Relaxed structures: Fddd TiSi2(010) on Pm-3m RuAl(110)

5 cells of TiSi2(010) on 8 of RuAl(110), with [001] along [1-10]; the film is strained by −0.2% and −1.0% in the plane and +0.4% along its normal. The learned potential PET-MAD placed the film on the substrate, for up to three pairs of terminations. DFT then relaxed up to 6 Å on each side of the interface, with the rest of the substrate held and the rest of the film rigid, and the same atoms of each slab alone.

The interface (48 Al, 48 Ru, 60 Si and 30 Ti atoms), relaxed in r2SCAN+rVV10:
186
Lattice="0 8.4249 0 -11.9146 -4.2124 0 0 0 38.4" pbc="T T F"
Ru -11.911 -2.109 7.385
Ru -8.933 -2.109 7.385
Al -10.422 -0.003 7.419
Al -7.444 -0.003 7.419
Al -4.465 -0.003 7.419
Al -1.486 -0.003 7.419
Ru -11.911 2.103 7.385
Ru -8.933 2.103 7.385
Ru -5.954 2.103 7.385
Ru -2.975 2.103 7.385
Al -10.422 4.21 7.419
Al -7.444 4.21 7.419
Al -4.465 4.21 7.419
Al -1.486 4.21 7.419
Ru -5.954 6.316 7.385
Ru -2.975 6.316 7.385
Al -10.423 -2.11 9.457
Al -7.445 -2.11 9.457
Ru -11.913 -0.004 9.491
Ru -8.934 -0.004 9.491
Ru -5.955 -0.004 9.491
Ru -2.977 -0.004 9.491
Al -10.423 2.102 9.457
Al -7.445 2.102 9.457
Al -4.466 2.102 9.457
Al -1.487 2.102 9.457
Ru -11.913 4.208 9.491
Ru -8.934 4.208 9.491
Ru -5.955 4.208 9.491
Ru -2.977 4.208 9.491
Al -4.466 6.315 9.457
Al -1.487 6.315 9.457
Ru -11.913 -2.108 11.56
Ru -8.934 -2.108 11.56
Al -10.424 -0.002 11.576
Al -7.445 -0.002 11.576
Al -4.467 -0.002 11.576
Al -1.488 -0.002 11.576
Ru -11.913 2.105 11.56
Ru -8.934 2.105 11.56
Ru -5.956 2.105 11.56
Ru -2.977 2.105 11.56
Al -10.424 4.211 11.576
Al -7.445 4.211 11.576
Al -4.467 4.211 11.576
Al -1.488 4.211 11.576
Ru -5.956 6.317 11.56
Ru -2.977 6.317 11.56
Al -10.413 2.106 13.643
Al -1.5 2.103 13.644
Al -10.416 -2.107 13.661
Al -7.419 -2.108 13.675
Ru -11.913 -0.002 13.657
Ru -8.924 -0.005 13.672
Ru -5.956 0.001 13.694
Ru -2.987 -0.009 13.674
Al -7.451 2.106 13.66
Al -4.457 2.102 13.661
Ru -11.913 4.211 13.653
Ru -8.923 4.217 13.671
Ru -5.952 4.208 13.693
Ru -2.987 4.215 13.674
Al -4.49 6.317 13.676
Al -1.494 6.315 13.662
Ru -11.885 2.112 15.729
Ru -0.023 2.097 15.729
Ru -8.904 -2.104 15.758
Al -10.435 -0.01 15.761
Al -7.452 -0.001 15.825
Al -4.466 -0.004 15.831
Al -1.482 -0.011 15.76
Ru -8.957 2.103 15.757
Ru -5.953 2.104 15.751
Ru -2.954 2.106 15.764
Al -10.426 4.22 15.756
Al -7.441 4.212 15.824
Al -4.458 4.209 15.833
Al -1.473 4.218 15.762
Ru -5.953 6.317 15.838
Ru -3.004 6.312 15.761
Al -10.437 -2.103 17.613
Al -1.468 6.313 17.616
Al -7.455 2.117 17.675
Al -4.459 2.091 17.688
Al -7.48 -2.118 17.847
Al -10.457 2.106 17.811
Al -1.444 2.102 17.814
Al -4.426 6.328 17.851
Ru -11.908 0 18.042
Ru -2.89 0.01 18.046
Ru -9.008 4.199 18.039
Ru -9.037 0.023 18.065
Ru -6.021 0.013 18.111
Ru -11.903 4.21 18.065
Ru -5.904 4.193 18.118
Ru -2.867 4.181 18.066
Si -1.315 0.447 19.949
Si -10.558 3.765 19.944
Si -7.916 -0.444 19.983
Si -10.514 0.408 19.953
Si -1.368 3.8 19.956
Si -3.938 4.666 20.001
Si -3.666 -0.621 20.116
Si -8.19 4.83 20.091
Ti -10.736 -2.126 20.224
Ti -1.13 6.334 20.226
Ti -8.244 2.146 20.273
Ti -3.609 2.064 20.282
Si -5.697 0.445 20.386
Si -6.159 3.766 20.399
Ti -5.931 6.32 20.387
Si -10.646 2.097 21.602
Si -1.204 2.115 21.605
Si -8.516 -1.938 21.726
Si -3.333 6.152 21.746
Si -5.923 2.103 21.917
Ti -11.887 0.004 22.248
Ti -2.343 -0.019 22.333
Ti -9.514 4.24 22.326
Ti -7.137 0.004 22.398
Ti -4.723 4.216 22.402
Si -10.748 -2.104 22.955
Si -8.33 2.122 22.969
Si -3.525 2.101 22.973
Si -5.927 6.324 23.027
Si -1.103 6.329 22.956
Si -9.514 -0.002 23.623
Si -11.885 4.221 23.624
Si -2.341 4.227 23.627
Si -4.737 0.012 23.669
Si -7.118 4.213 23.668
Ti -8.32 -2.105 24.336
Ti -10.692 2.116 24.299
Ti -1.163 2.112 24.302
Ti -3.537 6.332 24.343
Ti -5.929 2.113 24.418
Si -11.885 0.005 25.095
Si -7.119 0.005 25.095
Si -2.353 0.005 25.095
Si -9.502 4.218 25.095
Si -4.736 4.217 25.095
Si -10.693 -2.101 25.719
Si -8.31 2.111 25.719
Si -3.545 2.111 25.719
Si -5.928 6.324 25.719
Si -1.162 6.324 25.719
Ti -9.501 0.006 26.43
Ti -4.735 0.006 26.43
Ti -11.883 4.218 26.43
Ti -7.117 4.218 26.43
Ti -2.352 4.218 26.43
Si -8.308 -2.102 27.129
Si -10.691 2.11 27.129
Si -5.926 2.11 27.129
Si -1.16 2.11 27.129
Si -3.543 6.323 27.129
Si -11.892 -0.002 27.72
Si -7.126 -0.002 27.72
Si -2.361 -0.002 27.72
Si -9.509 4.211 27.72
Si -4.744 4.211 27.72
Ti -10.688 -2.095 28.476
Ti -8.306 2.117 28.476
Ti -3.54 2.117 28.476
Ti -5.923 6.33 28.476
Ti -1.157 6.33 28.476
Si -9.49 0.002 29.271
Si -4.724 0.002 29.271
Si -11.873 4.215 29.271
Si -7.107 4.215 29.271
Si -2.341 4.215 29.271
Si -8.38 -2.07 29.63
Si -10.763 2.143 29.63
Si -5.997 2.143 29.63
Si -1.231 2.143 29.63
Si -3.614 6.355 29.63
Ti -11.851 -0.038 30.493
Ti -7.085 -0.038 30.493
Ti -2.319 -0.038 30.493
Ti -9.468 4.175 30.493
Ti -4.702 4.175 30.493
Si -11.382 -2.597 31.093
Si -8.999 1.616 31.093
Si -4.233 1.615 31.093
Si -6.616 5.828 31.093
Si -1.85 5.828 31.093

The strained slab of Fddd TiSi2(010) alone (60 Si and 30 Ti atoms), relaxed in r2SCAN+rVV10:
90
Lattice="0 8.4249 0 -11.9146 -4.2124 0 0 0 25.6" pbc="T T F"
Si -7.402 -0.298 7.118
Si -2.636 -0.298 7.117
Si -9.786 3.914 7.117
Si -5.021 3.913 7.118
Si -0.255 3.913 7.118
Ti -10.652 -2.182 7.694
Ti -8.268 2.03 7.694
Ti -3.503 2.03 7.694
Ti -5.886 6.242 7.694
Ti -1.12 6.242 7.694
Si -9.581 -0.006 8.338
Si -4.814 -0.006 8.337
Si -0.049 -0.006 8.338
Si -7.198 4.207 8.338
Si -2.432 4.207 8.338
Si -8.271 -2.082 8.868
Si -10.653 2.131 8.868
Si -5.887 2.13 8.868
Si -1.122 2.131 8.868
Si -3.505 6.343 8.868
Ti -11.861 0.016 9.754
Ti -7.095 0.016 9.754
Ti -2.329 0.016 9.754
Ti -9.478 4.229 9.754
Ti -4.712 4.229 9.754
Si -10.693 -2.108 10.426
Si -8.31 2.105 10.426
Si -3.544 2.105 10.426
Si -5.927 6.317 10.426
Si -1.161 6.317 10.426
Si -9.493 0.001 11.02
Si -4.727 0.001 11.02
Si -11.876 4.213 11.02
Si -7.11 4.213 11.02
Si -2.344 4.213 11.02
Ti -8.302 -2.102 11.714
Ti -10.684 2.11 11.714
Ti -5.919 2.11 11.714
Ti -1.153 2.11 11.714
Ti -3.536 6.323 11.714
Si -11.879 0.001 12.491
Si -7.113 0.001 12.491
Si -2.347 0.001 12.491
Si -9.496 4.213 12.491
Si -4.73 4.213 12.491
Si -10.687 -2.105 13.115
Si -8.304 2.107 13.115
Si -3.538 2.107 13.115
Si -5.921 6.319 13.115
Si -1.155 6.319 13.115
Ti -9.494 0.001 13.827
Ti -4.728 0.001 13.827
Ti -11.877 4.214 13.827
Ti -7.111 4.214 13.827
Ti -2.345 4.214 13.827
Si -8.302 -2.107 14.526
Si -10.685 2.106 14.526
Si -5.919 2.106 14.526
Si -1.153 2.106 14.526
Si -3.536 6.318 14.526
Si -11.886 -0.006 15.117
Si -7.12 -0.006 15.117
Si -2.354 -0.006 15.117
Si -9.503 4.207 15.117
Si -4.737 4.206 15.117
Ti -10.682 -2.1 15.873
Ti -8.299 2.113 15.873
Ti -3.534 2.113 15.873
Ti -5.916 6.325 15.873
Ti -1.151 6.325 15.873
Si -9.484 -0.002 16.668
Si -4.718 -0.002 16.668
Si -11.867 4.21 16.668
Si -7.101 4.21 16.668
Si -2.335 4.21 16.668
Si -8.373 -2.074 17.027
Si -10.756 2.138 17.027
Si -5.99 2.138 17.027
Si -1.225 2.138 17.027
Si -3.607 6.351 17.027
Ti -11.845 -0.042 17.889
Ti -7.079 -0.042 17.889
Ti -2.313 -0.042 17.889
Ti -9.462 4.17 17.889
Ti -4.696 4.17 17.889
Si -11.375 -2.601 18.49
Si -8.992 1.611 18.49
Si -4.226 1.611 18.49
Si -6.609 5.824 18.49
Si -1.843 5.824 18.49
